Relaxed structures from a DFT study of these cases:
- trimethylgallium adsorbed on amorphous HfO2 with 6.7 OH per nm²
- the reaction O-H* + GaMe3 → O-GaMe2* + CH4 (GaMe3 = trimethylgallium) on amorphous HfO2 with 6.7 OH per nm²
- the reaction GaMe3 → GaMe2* + Me* (GaMe3 = trimethylgallium) on amorphous HfO2 with 6.7 OH per nm²

They can include metastable forms and reference structures, such as a clean host or a free molecule. Learned potentials proposed many of the starting structures, and made any amorphous part.

A slab (C3GaH23Hf28O63), relaxed in r2SCAN+rVV10 with the first 49 atoms held:
118
Lattice="11.0452 0 0 -0.3012 10.8186 0 0 0 32.5" pbc="T T F"
H 3.936 6.808 6
O 4.147 7.473 6.655
H 0.503 1.544 7.021
H 2.618 3.776 7.005
O 1.034 0.885 7.479
O 1.971 3.436 7.627
H 6.892 8.544 7.691
O 1.544 9.102 7.869
O 9.528 8.735 8.066
Hf 3.057 7.979 8.209
H 4.377 10.627 8.22
O 2.018 6.307 8.3
O 4.565 9.685 8.312
O 6.901 8.257 8.61
Hf -0.088 9.996 8.559
O 10.165 4.413 8.75
Hf 2.333 1.742 8.914
O 4.261 1.958 8.916
Hf 1.026 4.792 8.981
H 6.879 6.044 8.958
O 9.872 0.572 9.287
O 6.962 5.309 9.578
O 7.571 2.533 9.751
Hf 8.725 8.243 9.782
O 1.72 0.124 9.932
Hf 5.617 9.168 10.042
O 1.548 3.061 10.13
Hf 8.717 4.309 10.109
O 3.958 7.954 10.117
Hf 5.618 2.347 10.356
O 9.403 6.454 10.389
O 10.53 9.066 10.431
O 5.564 0.263 10.567
Hf 8.797 1.012 10.78
O 7.66 9.826 10.836
O 0.983 5.385 10.872
O 5.046 4.194 10.951
O 6.887 7.56 10.973
O 9.74 2.813 11.216
Hf 6.206 5.764 11.69
O 1.466 8.172 11.661
Hf 0.733 10.249 11.7
Hf -0.152 6.857 11.828
Hf 0.517 3.438 11.92
O 7.726 4.499 11.956
O 4.279 2.079 12.061
O 6.846 1.814 12.203
Hf 3.387 7.977 12.179
O 5.192 9.052 12.168
O 9.962 0.168 12.26
O 0.985 1.48 12.341
O 4.173 6.116 12.331
O 2.797 10.183 12.548
Hf 5.151 0.298 12.634
O 10.292 5.038 12.59
Hf 4.027 3.993 12.783
O 9.404 8.101 12.807
Hf 7.379 8.684 12.754
O 2.081 3.904 13.154
O 6.754 6.875 13.46
O 6.694 10.453 13.496
Hf 7.48 3.131 13.598
O 5.789 4.273 13.592
O 0.452 9.91 13.73
O 0.401 6.868 13.906
Hf 10.787 1.062 13.987
O -0.073 3.152 14.216
O 3.021 8.124 14.245
O 8.856 1.728 14.265
O 4.438 0.16 14.529
Hf 10.251 5.149 14.574
O 8.294 4.712 14.813
H 5.734 4.983 14.845
Hf 10.167 8.604 14.755
Hf 2.256 10.095 14.765
O 7.909 8.736 14.884
O 3.212 5.233 15.003
Hf 7.897 0.144 15.146
O 1.566 1.228 15.07
O 6.556 1.879 15.068
Hf 1.864 3.326 15.146
O 3.9 2.877 15.161
Hf 7.485 6.647 15.377
Hf 1.927 6.81 15.37
O 9.609 10.516 15.384
O 9.511 6.835 15.616
O 0.765 5.039 15.808
O 5.825 5.426 15.767
O 0.99 8.631 15.856
Hf 4.903 1.395 16.061
O 3.147 10.703 16.698
O 6.235 10.807 16.744
Hf 4.184 4.758 16.785
O 2.425 3.56 17.2
O 2.931 6.478 17.173
H 6.035 9.957 17.157
O 6.997 7.256 17.25
O 5.077 2.905 17.53
H 2.645 10.637 17.516
H 1.77 4.031 17.728
H 7.638 7.706 17.805
H 3.074 7.015 17.967
H 5.893 6.195 18.103
H 5.658 3.051 18.282
O 5.178 5.575 18.385
H 4.526 8.523 18.67
H 2.852 8.408 19.246
C 3.897 8.201 19.507
H 1.922 5.389 19.624
H 3.038 4.049 19.958
Ga 4.325 6.311 20.086
C 2.774 5.075 20.235
H 4.128 8.859 20.35
H 6.693 6.725 21.012
H 2.422 5.036 21.269
C 5.819 6.169 21.362
H 6.122 5.131 21.514
H 5.545 6.577 22.338
